Relaxed structures from a DFT study of these cases:
- an O vacancy with 2 N in place of 2 O beside it near the interface of amorphous HfO2 on amorphous InGaZn4O7
- an O vacancy near the interface of amorphous HfO2 on amorphous InGaZn4O7

They can include metastable forms and reference structures, such as a clean host or a free molecule. Learned potentials proposed many of the starting structures, and made any amorphous part.

A periodic cell (Ga11Hf40In11N2O154Zn44, charge +3, net moment 1 μB), relaxed in r2SCAN:
262
Lattice="11 0 0 0 11 0 0 0 26.5684" pbc="T T T"
O 4.417 8.55 0.164
O 10.947 7.059 0.557
O 2.956 6.437 0.691
In 1.405 2.486 0.85
O 9.723 9.446 0.846
O 6.76 8.931 0.97
Zn 0.14 10.754 1.049
Zn 7.347 7.078 1.152
O 6.166 5.529 1.322
O 1.912 9.967 1.261
Zn 5.916 1.75 1.463
O 1.279 4.445 1.513
Zn 2.872 8.344 1.479
O 5.159 10.964 1.498
In 8.008 10.456 1.616
O 10.817 1.527 2.022
Zn 4.424 5.993 2.02
Zn 3.306 0.054 2.132
Zn 10.159 7.88 2.192
O 7.787 1.417 2.261
O 2.575 1.833 2.485
O 5.328 3.238 2.498
Zn 5.531 9.113 2.565
O 8.854 4.112 2.697
Zn 6.88 4.337 2.725
Ga 9.269 2.351 2.781
O 8.411 7.254 2.802
O 4.212 7.788 2.899
Zn 1.438 5.167 3.257
O 3.431 5.404 3.638
O 7.022 9.966 3.6
Zn 0.951 1.844 3.738
In 3.691 3.203 3.733
O 0.089 6.514 3.656
O 10.247 9.188 3.891
O 3.942 10.591 3.996
In 9.004 5.715 4.147
Zn 5.741 0.241 4.392
O 9.935 1.895 4.52
O 1.686 3.52 4.477
Zn 8.205 8.734 4.521
O 7.031 4.899 4.619
Ga 3.572 7.037 4.645
O 2.163 8.375 4.561
Zn 10.141 10.953 4.709
Ga 0.38 7.966 4.771
O 5.008 2.09 5.013
O 1.227 0.319 5.145
Ga 2.7 10.05 5.183
Zn 6.335 3.392 5.523
O 8.242 7.206 5.692
O 5.017 7.401 5.726
O 10.026 4.992 5.888
Zn 1.027 4.703 5.951
Zn 9.54 3.098 6.121
Zn 6.494 6.165 6.115
O 8.867 10.394 6.065
O 2.36 6.126 6.269
O 5.961 10.88 6.388
O 0.075 7.971 6.579
Ga 1.124 1.396 6.692
O 7.741 2.448 6.725
Zn 5.321 9.013 6.733
Zn 4.622 1.358 6.759
Ga 7.673 0.529 6.889
O 5.326 4.531 6.912
O 3.251 9.515 6.902
O 0.418 3.05 7.003
O 2.809 1.165 7.417
In 9.443 6.606 7.355
Zn 10.202 9.626 7.354
Zn 3.678 5.327 7.493
Zn 1.952 7.709 7.564
O 0.005 0.399 7.78
O 7.599 5.542 7.996
O 6.291 8.357 8.355
O 5.165 2.074 8.509
In 6.566 3.67 8.455
Ga 2.614 10.506 8.478
O 7.692 0.302 8.694
O 9.371 8.451 8.701
Zn 0.589 3.974 8.795
O 10.603 5.636 8.838
O 1.395 9.151 8.85
O 2.567 4.202 8.909
O 3.452 6.936 8.872
Zn 3.263 2.407 9.231
Zn 4.584 8.406 9.432
Zn 5.742 0.546 9.486
Ga 0.177 1.026 9.527
In 6.677 6.482 9.609
O 4.15 10.294 9.606
In 7.684 9.384 9.713
O 1.991 0.816 9.848
O 10.742 2.713 10.03
O 5.319 4.904 10.077
In 10.856 9.045 10.298
O 10.017 0.023 10.502
Zn 8.27 1.317 10.499
O 7.341 3.081 10.463
In 3.272 5.535 10.463
Ga 10.179 6.012 10.574
O 8.294 6.146 10.947
O 6.023 8.04 10.876
O 6.826 0 10.986
O 3.941 2.184 11.11
O 0.471 7.23 11.115
Zn 5.53 3.331 11.402
O 8.928 8.863 11.378
In 3.283 0.081 11.513
Zn 8.346 4.274 11.676
N 10.34 4.622 11.906
Zn 10.572 2.648 12.002
O 1.564 9.888 11.988
O 2.25 4.68 12.133
O 3.658 6.964 12.137
Zn 1.994 8.018 12.166
Zn 9.137 10.506 12.416
O 9.005 1.527 12.548
Zn 2.6 2.769 12.474
Ga 5.123 8.045 12.499
Zn 8.144 7.537 12.562
O 4.579 9.801 12.677
Zn 6.219 10.886 12.794
Zn 0.589 5.553 13.111
O 0.91 1.91 13.239
O 5.036 4.125 13.172
O 3.518 1.063 13.519
O 6.287 1.724 13.5
O 8.08 4.061 13.646
Zn 3.453 5.356 13.6
O 6.305 7.132 13.62
O 7.506 9.707 13.616
Zn 0.96 10.895 13.609
N 9.407 6.694 13.785
O 1.403 7.24 13.855
Ga 8.008 2.219 13.959
Zn 6.421 5.119 14.01
O 10.206 10.025 14.05
Zn 10.653 8.118 14.228
Hf 4.708 2.385 14.59
O 2.902 3.412 14.578
Zn 3.943 10.476 14.694
O 10.932 4.435 14.794
Hf 1.034 2.87 15.135
O 4.407 8.56 15.069
O 1.993 10.142 15.182
Hf 8.475 10.087 15.324
Hf 9.169 5.325 15.409
O 8.265 1.151 15.512
O 3.177 6.021 15.47
Hf 2.479 7.967 15.551
O 7.113 5.794 15.746
Hf 6.28 7.771 15.675
O 8.508 7.991 15.846
O 4.869 0.87 15.99
O 5.197 3.835 16.003
O 0.128 1.395 16.101
O 0.471 8.247 16.137
O 8.378 3.671 16.271
O 6.662 9.697 16.375
O 1.902 3.385 16.948
Hf 3.459 4.633 16.919
O 9.737 10.075 16.878
Hf 0.825 10.519 16.936
O 9.827 5.951 17.228
O 5.305 6.884 17.184
Hf 8.974 1.983 17.328
Hf 9.953 7.96 17.412
O 2.696 8.614 17.44
Hf 6.667 4.564 17.463
Hf 5.843 0.131 17.583
O 2.027 0.663 17.981
O 10.292 3.413 18.2
O 7.367 2.851 18.328
O 2.895 5.969 18.345
O 7.734 0.43 18.438
O 10.398 0.889 18.447
O 4.88 4.203 18.463
Hf 4.053 7.673 18.537
Hf 1.004 2.257 18.564
O 0.157 9.307 18.655
O 4.88 9.78 18.685
O 7.673 5.732 18.815
O 8.574 8.535 18.822
O 5.181 1.448 19.149
Hf 9.576 5.044 19.275
O 0.346 6.763 19.429
O 2.304 3.621 19.485
Hf 9.382 10.428 19.48
O 5.626 7.341 19.892
Hf 4.209 3.17 20.104
Hf 1.841 5.5 20.186
Hf 7.232 1.952 20.261
Hf 7.644 7.563 20.31
Hf 1.061 8.625 20.313
O 8.649 3.568 20.444
O 2.885 7.491 20.444
O 2.433 10.168 20.437
Hf 4.384 10.832 20.403
O 0.684 1.878 20.579
O 8.96 1.009 20.714
O 10.963 4.566 20.784
O 8.998 6.306 21.007
O 10.926 10.232 21.025
O 3.428 1.487 21.149
O 5.944 3.318 21.118
O 6.254 0.343 21.213
O 3.681 4.985 21.209
O 8.429 9.389 21.188
Hf 10.037 2.585 21.575
Hf 4.753 7.285 21.726
Hf 1.634 0.539 21.815
O 4.703 9.389 21.82
O 0.014 7.906 22.059
O 6.724 7.961 22.188
O 1.467 5.892 22.314
Hf 10.262 5.794 22.53
O 5.868 5.805 22.645
O 7.908 2.408 22.679
Hf 6.548 10.012 22.707
Hf 9.905 9.728 22.797
O 10.887 1.051 22.932
O 1.883 3.251 23.036
Hf 6.618 3.963 22.974
O 1.756 9.643 23.008
O 10.382 3.817 23.194
Hf 3.083 4.69 23.192
O 3.576 7.162 23.368
Hf 1.55 7.66 23.502
O 8.304 10.753 23.513
O 4.71 3.425 23.634
O 8.332 5.324 23.565
O 8.899 8.11 23.737
O 2.369 0.931 23.784
O 5.778 0.527 24.119
Hf 7.142 7.015 24.109
Hf 0.639 2.383 24.455
O 10.99 6.612 24.494
O 6.055 8.806 24.506
Hf 7.802 1.359 24.646
O 10.842 9.541 24.676
Hf 4.059 1.801 24.769
Zn 9.213 3.999 24.901
O 2.506 5.587 24.92
O 7.192 3.423 25.014
O 9.579 2.039 25.082
Hf 1.883 10.355 25.065
O 5.614 6.028 25.238
O 2.186 8.33 25.307
Hf 3.932 7.09 25.52
O 2.517 2.778 25.658
Hf 9.869 8.032 25.657
O 3.741 10.965 25.703
O 0.085 3.98 25.756
O 8.169 7.006 25.932
O 0.812 0.828 26.015
Hf 5.593 10.083 26.092
O 7.336 0.251 26.277
O 5.281 2.536 26.317
Zn 5.962 4.388 26.293
Hf 1.118 5.593 26.445

A periodic cell (Ga11Hf40In11N2O154Zn44, charge +3, net moment 1 μB), relaxed in r2SCAN:
262
Lattice="11 0 0 0 11 0 0 0 26.5684" pbc="T T T"
O 4.351 8.617 0.214
O 10.94 7.107 0.537
O 2.955 6.463 0.657
O 9.692 9.482 0.829
In 1.439 2.493 0.856
O 6.703 8.917 0.971
Zn 0.153 10.757 1.04
Zn 7.323 7.064 1.124
O 6.173 5.495 1.306
Zn 5.932 1.768 1.421
O 1.286 4.459 1.483
Zn 2.837 8.32 1.528
O 1.843 9.926 1.523
O 5.172 10.954 1.537
In 7.968 10.469 1.588
O 10.845 1.539 2.008
Zn 4.419 5.976 1.976
Zn 3.308 0.025 2.162
O 7.805 1.424 2.239
Zn 10.149 7.903 2.173
O 2.626 1.821 2.46
O 5.392 3.203 2.564
Zn 5.495 9.109 2.598
O 8.872 4.107 2.658
Zn 6.909 4.327 2.702
Ga 9.289 2.341 2.761
O 8.402 7.235 2.763
O 4.229 7.738 2.919
Zn 1.469 5.151 3.233
O 3.463 5.352 3.594
O 0.098 6.489 3.637
O 7.036 9.945 3.576
Zn 0.974 1.792 3.707
In 3.72 3.17 3.743
O 10.23 9.147 3.884
O 3.987 10.514 3.995
In 9.029 5.698 4.107
Zn 5.767 0.186 4.427
O 1.695 3.476 4.418
O 9.933 1.853 4.494
Zn 8.2 8.718 4.517
O 7.073 4.838 4.611
O 2.184 8.337 4.562
Ga 3.58 6.968 4.657
Ga 0.4 7.946 4.743
Zn 10.125 10.919 4.689
O 5.021 2.012 5.021
O 1.237 0.253 5.077
Ga 2.732 10.004 5.186
Zn 6.375 3.3 5.479
O 8.23 7.171 5.663
O 10.006 4.938 5.848
O 5.031 7.323 5.772
Zn 1.002 4.654 5.869
O 8.841 10.345 6.044
Zn 9.528 3.034 6.099
O 2.358 6.052 6.118
Zn 6.523 6.087 6.121
O 5.954 10.755 6.413
Ga 1.131 1.326 6.621
O 0.075 7.956 6.556
O 7.742 2.36 6.711
Zn 4.638 1.266 6.767
Ga 7.643 0.445 6.925
O 0.429 2.985 6.906
O 5.372 4.466 6.861
Zn 5.288 8.896 6.879
O 3.263 9.467 6.914
O 2.804 1.092 7.338
Zn 3.709 5.304 7.343
In 9.45 6.56 7.315
Zn 10.16 9.594 7.331
Zn 1.91 7.674 7.507
O 0.005 0.349 7.716
O 7.612 5.555 7.99
In 6.57 3.617 8.435
O 5.135 2 8.496
Ga 2.642 10.513 8.486
O 10.839 5.669 8.638
O 3.403 6.874 8.593
O 7.63 0.19 8.725
Zn 0.678 3.913 8.656
O 6.156 8.275 8.676
O 9.334 8.407 8.693
O 2.631 4.155 8.849
O 1.44 9.139 8.863
Zn 3.303 2.374 9.24
Ga 0.209 1.056 9.437
Zn 4.339 8.347 9.501
Zn 5.763 0.545 9.589
In 6.842 6.416 9.747
O 4.142 10.296 9.674
O 2.012 0.855 9.796
In 7.687 9.345 9.836
O 10.713 2.742 9.864
O 5.377 4.942 10.073
In 10.851 9.008 10.204
O 7.237 2.909 10.293
In 3.345 5.593 10.277
O 10.034 0.061 10.384
Ga 10.445 5.888 10.392
Zn 8.265 1.31 10.494
O 8.634 5.988 10.847
O 0.618 7.226 11.021
O 6.863 10.924 11.108
O 3.964 2.192 11.154
O 3.744 7.521 11.274
O 6.639 7.818 11.349
Zn 5.669 3.318 11.359
O 9.1 8.98 11.43
In 3.293 0.149 11.591
Zn 10.55 2.769 11.831
N 10.699 4.71 11.891
Zn 2.093 8.286 12.005
O 2.624 4.967 12.15
O 1.512 10.109 12.08
Zn 9.574 10.675 12.297
Zn 2.665 2.973 12.393
Ga 5.143 7.979 12.43
O 9.094 1.573 12.518
Zn 8.82 5.022 12.493
Zn 8.188 7.825 12.662
O 4.612 9.73 12.75
Zn 0.933 5.857 12.784
Zn 6.372 10.643 12.947
O 0.982 2.127 12.982
O 5.176 3.885 13.157
O 3.508 0.969 13.645
O 6.398 1.46 13.724
Zn 3.777 5.306 13.748
O 1.578 7.434 13.687
O 8.076 3.976 13.849
N 9.294 6.657 13.777
O 5.467 6.781 13.809
Zn 0.959 10.966 13.832
Ga 8.106 2.12 14.001
O 7.26 9.139 13.985
O 10.116 9.916 13.983
Zn 6.376 4.928 14.219
Zn 10.674 7.999 14.246
O 2.936 3.433 14.472
Hf 4.73 2.3 14.591
Zn 3.912 10.373 14.713
Hf 1.05 2.881 14.957
O 10.671 4.261 15.026
O 1.954 9.878 15.196
O 4.379 8.641 15.439
O 3.13 5.969 15.48
Hf 8.628 9.94 15.465
O 0.645 1.079 15.613
O 8.507 1.14 15.599
Hf 6.248 7.836 15.609
Hf 2.386 7.862 15.615
Hf 9.19 5.464 15.65
O 7.089 5.903 15.734
O 5.138 3.905 15.973
O 8.657 7.874 15.974
O 4.863 0.909 16.093
O 0.436 7.472 16.072
O 8.184 3.84 16.471
O 6.784 9.71 16.52
O 10.172 9.794 16.659
O 1.769 3.415 16.848
Hf 3.352 4.631 16.958
Hf 1.101 10.558 17.032
O 5.318 6.853 17.238
Hf 8.817 2.162 17.471
Hf 6.517 4.821 17.49
O 2.476 8.771 17.506
Hf 5.864 0.147 17.594
O 9.695 5.913 17.575
Hf 10.234 7.88 17.649
O 2.148 0.86 18.052
O 10.44 0.931 18.11
O 2.841 6.112 18.263
O 7.739 0.629 18.424
O 10.17 3.399 18.416
O 4.798 4.245 18.438
Hf 0.986 2.379 18.532
Hf 4.024 7.804 18.486
O 7.52 3.279 18.724
O 4.786 9.874 18.664
O 8.649 8.717 18.764
O 0.204 9.513 18.773
O 7.422 5.974 18.909
O 5.247 1.541 19.196
O 2.276 3.789 19.346
Hf 9.089 4.892 19.406
O 0.469 7.083 19.38
Hf 9.469 10.56 19.498
O 5.566 7.596 19.871
Hf 4.157 3.258 20.095
Hf 1.776 5.646 20.113
Hf 7.62 7.77 20.231
O 2.915 7.596 20.415
Hf 1.104 8.776 20.423
O 2.439 10.316 20.425
Hf 4.378 10.939 20.389
O 0.765 1.973 20.517
Hf 7.166 2.048 20.497
O 9.058 1.283 20.591
O 10.858 4.707 20.691
O 8.969 6.476 20.891
O 8.472 3.773 21.03
O 5.833 3.483 21.123
O 8.505 9.529 21.121
O 10.921 10.398 21.081
O 6.269 0.319 21.194
O 3.44 1.593 21.158
O 3.583 5.053 21.16
Hf 10.198 2.729 21.552
Hf 4.721 7.436 21.712
Hf 1.658 0.649 21.831
O 4.611 9.521 21.875
O 10.941 8.006 22.083
O 1.398 5.997 22.249
O 6.713 8.115 22.169
Hf 10.171 5.903 22.459
O 5.789 5.935 22.644
O 7.459 2.235 22.715
Hf 9.822 9.809 22.796
Hf 6.408 10.121 22.815
O 10.889 1.226 22.883
Hf 6.649 4.094 22.947
O 1.746 9.695 22.936
O 1.806 3.342 22.987
Hf 3.04 4.772 23.14
O 10.327 3.932 23.203
O 3.516 7.237 23.331
O 8.286 5.499 23.448
Hf 1.486 7.706 23.514
O 8.223 10.81 23.538
O 4.673 3.549 23.66
O 2.362 1.018 23.768
O 8.833 8.22 23.758
Hf 7.086 7.098 24.081
O 5.646 0.51 24.197
Hf 0.583 2.488 24.468
O 10.925 6.68 24.478
O 5.891 8.819 24.536
O 10.833 9.599 24.648
Hf 7.734 1.474 24.667
Hf 4.048 1.942 24.841
Zn 9.187 4.109 24.933
O 2.435 5.709 24.864
O 9.547 2.044 25.014
O 7.264 3.591 24.951
Hf 1.852 10.442 24.976
O 5.583 6.1 25.258
O 2.183 8.44 25.286
Hf 3.913 7.181 25.485
O 2.424 2.905 25.625
Hf 9.839 8.092 25.639
O 3.634 0.064 25.79
O 10.998 4.061 25.762
O 8.134 7.066 25.92
O 0.808 0.86 26.023
Hf 5.481 10.173 26.091
Zn 5.939 4.387 26.223
O 7.248 0.291 26.286
O 5.223 2.545 26.322
Hf 1.097 5.627 26.431

A periodic cell (Ga11Hf40In11N2O154Zn44, charge +4), relaxed in r2SCAN:
262
Lattice="11 0 0 0 11 0 0 0 26.5684" pbc="T T T"
O 4.358 8.532 0.196
O 10.92 7.068 0.533
O 2.937 6.405 0.661
O 9.703 9.454 0.826
In 1.432 2.462 0.866
O 6.713 8.926 0.999
Zn 7.318 7.079 1.14
Zn 0.149 10.733 1.07
O 6.164 5.512 1.302
Zn 5.887 1.762 1.48
O 1.24 4.424 1.504
Zn 2.842 8.301 1.512
O 1.855 9.911 1.474
O 5.141 10.953 1.54
In 7.979 10.463 1.587
O 10.835 1.52 2.019
Zn 4.421 5.972 1.997
Zn 3.291 0.017 2.19
O 7.802 1.424 2.214
Zn 10.162 7.894 2.18
O 2.607 1.823 2.484
O 5.375 3.229 2.585
Zn 5.511 9.116 2.623
O 8.873 4.114 2.669
Zn 6.905 4.345 2.705
Ga 9.278 2.347 2.752
O 8.412 7.25 2.788
O 4.219 7.753 2.916
Zn 1.462 5.158 3.239
O 3.443 5.378 3.615
O 0.105 6.516 3.645
O 7.034 9.974 3.609
Zn 0.958 1.823 3.726
In 3.711 3.183 3.756
O 10.235 9.177 3.898
O 3.984 10.552 4.029
In 9.034 5.703 4.118
Zn 5.764 0.218 4.454
O 9.927 1.886 4.496
O 1.694 3.494 4.453
Zn 8.201 8.694 4.457
O 7.072 4.889 4.615
Ga 3.572 7.01 4.646
O 2.178 8.373 4.583
Zn 10.126 10.951 4.689
Ga 0.396 7.971 4.76
O 1.25 0.307 5.125
O 5.027 2.056 5.056
Ga 2.721 10.04 5.2
Zn 6.362 3.37 5.492
O 8.244 7.21 5.685
O 5.009 7.385 5.774
Zn 1.01 4.678 5.895
O 10.023 4.976 5.87
Zn 9.535 3.075 6.091
Zn 6.511 6.156 6.078
O 8.885 10.442 6.09
O 2.349 6.09 6.152
O 5.965 10.832 6.46
O 0.096 7.99 6.582
Ga 1.17 1.37 6.667
O 7.746 2.449 6.747
Zn 4.667 1.355 6.812
Ga 7.667 0.532 6.923
O 0.413 3.001 6.95
O 5.38 4.521 6.89
Zn 5.281 8.966 6.86
O 3.235 9.527 6.941
Zn 3.715 5.338 7.334
In 9.459 6.606 7.325
Zn 10.165 9.626 7.341
O 2.846 1.185 7.433
Zn 1.937 7.714 7.509
O 0.163 0.292 7.796
O 7.627 5.591 8.035
In 6.61 3.707 8.462
Ga 2.606 10.551 8.512
O 5.216 2.095 8.564
O 3.432 6.888 8.621
O 6.141 8.384 8.642
O 7.696 0.305 8.729
Zn 0.634 3.947 8.699
O 10.73 5.664 8.724
O 9.367 8.454 8.711
O 2.597 4.171 8.879
O 1.534 9.098 8.977
Zn 3.312 2.404 9.245
Zn 5.755 0.523 9.52
Ga 0.201 1.045 9.503
Zn 4.306 8.393 9.501
In 6.761 6.54 9.676
O 4.141 10.336 9.68
In 7.743 9.425 9.804
O 2.01 0.886 9.877
O 10.658 2.732 9.884
O 5.39 4.973 10.097
In 3.339 5.599 10.284
In 10.921 9.066 10.285
O 10.016 0.07 10.468
Zn 8.29 1.367 10.491
O 7.403 3.152 10.51
Ga 10.317 5.946 10.465
O 8.484 6.118 10.941
O 6.86 0.04 11.043
O 0.557 7.199 11.101
O 4.006 2.211 11.171
O 3.791 7.504 11.328
O 6.636 7.969 11.263
Zn 5.602 3.386 11.411
O 9.134 8.923 11.4
In 3.291 0.139 11.591
Zn 8.482 4.308 11.738
Zn 10.605 2.709 11.862
N 10.496 4.656 11.889
Zn 2.105 8.173 12.043
O 1.564 10.004 12.041
O 2.546 4.918 12.114
Zn 2.636 2.919 12.351
Zn 8.244 7.605 12.443
Ga 5.205 8.089 12.403
Zn 9.235 10.592 12.423
O 9.078 1.609 12.554
Zn 0.832 5.725 12.736
O 4.648 9.8 12.769
Zn 6.273 10.926 12.865
O 1.003 2.008 12.968
O 5.146 4.058 13.229
O 3.505 0.958 13.66
O 6.376 1.721 13.662
O 8.14 4.124 13.682
O 1.533 7.279 13.699
O 7.645 9.862 13.663
Zn 0.975 10.921 13.744
Zn 3.602 5.187 13.786
O 5.819 7.029 13.786
Ga 8.108 2.262 14.005
Zn 6.494 5.158 14.006
O 10.256 9.918 13.982
N 8.986 7.069 14.184
Zn 10.79 8.086 14.262
O 2.893 3.377 14.4
Hf 4.715 2.336 14.627
Zn 3.883 10.345 14.709
Hf 1.046 2.785 14.943
O 10.684 4.191 14.956
O 1.921 9.774 15.176
O 8.443 7.792 15.284
O 4.321 8.573 15.408
Hf 8.629 10.114 15.362
O 8.538 1.179 15.539
O 3.177 5.895 15.527
O 0.605 0.997 15.59
Hf 9.177 5.303 15.585
Hf 2.366 7.768 15.639
Hf 6.128 7.742 15.731
O 7.038 5.81 15.807
O 4.941 0.809 16.021
O 0.392 7.301 16.044
O 5.037 3.772 16.101
O 8.16 3.697 16.352
O 6.844 9.578 16.424
O 10.114 9.529 16.614
O 1.77 3.318 16.805
Hf 1.032 10.489 16.989
Hf 3.32 4.56 17.079
O 5.241 6.804 17.292
Hf 8.83 2.089 17.468
Hf 6.509 4.69 17.498
O 9.596 5.884 17.488
O 2.396 8.664 17.508
Hf 5.874 0.062 17.566
Hf 10.397 7.746 17.759
O 2.138 0.76 17.988
O 10.449 0.835 18.028
O 7.774 0.473 18.303
O 10.186 3.347 18.347
O 2.783 6.077 18.304
Hf 0.993 2.281 18.505
O 4.804 4.242 18.524
Hf 3.969 7.755 18.556
O 4.774 9.796 18.62
O 7.521 3.175 18.673
O 8.686 8.523 18.693
O 0.212 9.469 18.791
O 7.399 5.859 18.921
O 5.273 1.45 19.151
O 2.307 3.729 19.252
Hf 9.1 4.825 19.406
O 0.475 7.026 19.401
Hf 9.453 10.452 19.469
O 5.552 7.544 19.881
Hf 4.159 3.202 20.132
Hf 1.764 5.548 20.155
Hf 7.622 7.678 20.219
O 2.452 10.268 20.41
Hf 4.393 10.883 20.368
O 9.071 1.215 20.509
O 0.792 1.904 20.483
Hf 7.18 1.993 20.54
O 2.907 7.528 20.459
Hf 1.116 8.751 20.471
O 10.887 4.634 20.647
O 8.969 6.388 20.895
O 8.522 3.675 20.951
O 8.561 9.418 21.028
O 5.845 3.436 21.132
O 10.928 10.354 21.085
O 6.282 0.254 21.187
O 3.463 1.523 21.155
O 3.527 4.921 21.189
Hf 10.23 2.668 21.534
Hf 4.736 7.407 21.743
Hf 1.668 0.593 21.853
O 4.588 9.488 21.879
O 10.953 7.946 22.077
O 6.719 8.103 22.165
O 1.374 5.914 22.271
Hf 10.137 5.861 22.517
O 5.818 5.894 22.594
O 7.474 2.224 22.695
Hf 9.817 9.745 22.787
O 10.877 1.165 22.864
O 1.745 3.227 22.933
O 1.759 9.628 22.913
Hf 6.337 10.091 22.868
Hf 6.562 4.04 23.018
O 10.303 3.884 23.176
Hf 2.955 4.668 23.17
O 3.515 7.167 23.336
O 8.262 5.422 23.483
Hf 1.49 7.645 23.523
O 8.199 10.752 23.472
O 4.622 3.488 23.666
O 8.856 8.138 23.719
O 2.349 0.949 23.786
Hf 7.09 7.062 24.081
O 5.638 0.506 24.204
Hf 0.554 2.414 24.482
O 10.906 6.631 24.474
O 5.899 8.783 24.539
O 10.824 9.559 24.625
Hf 7.739 1.407 24.66
Hf 4.04 1.878 24.899
Zn 9.16 4.051 24.931
O 2.395 5.654 24.865
O 9.547 1.981 25.002
O 7.23 3.497 24.976
Hf 1.852 10.384 25.008
O 5.578 6.018 25.207
O 2.171 8.375 25.288
Hf 3.906 7.099 25.495
O 2.392 2.875 25.606
Hf 9.83 8.06 25.649
O 10.973 4.014 25.749
O 3.636 0.004 25.797
O 8.124 7.055 25.909
O 0.803 0.818 26.027
Hf 5.491 10.104 26.166
O 7.272 0.233 26.255
Zn 5.934 4.352 26.274
O 5.169 2.533 26.369
Hf 1.07 5.579 26.447
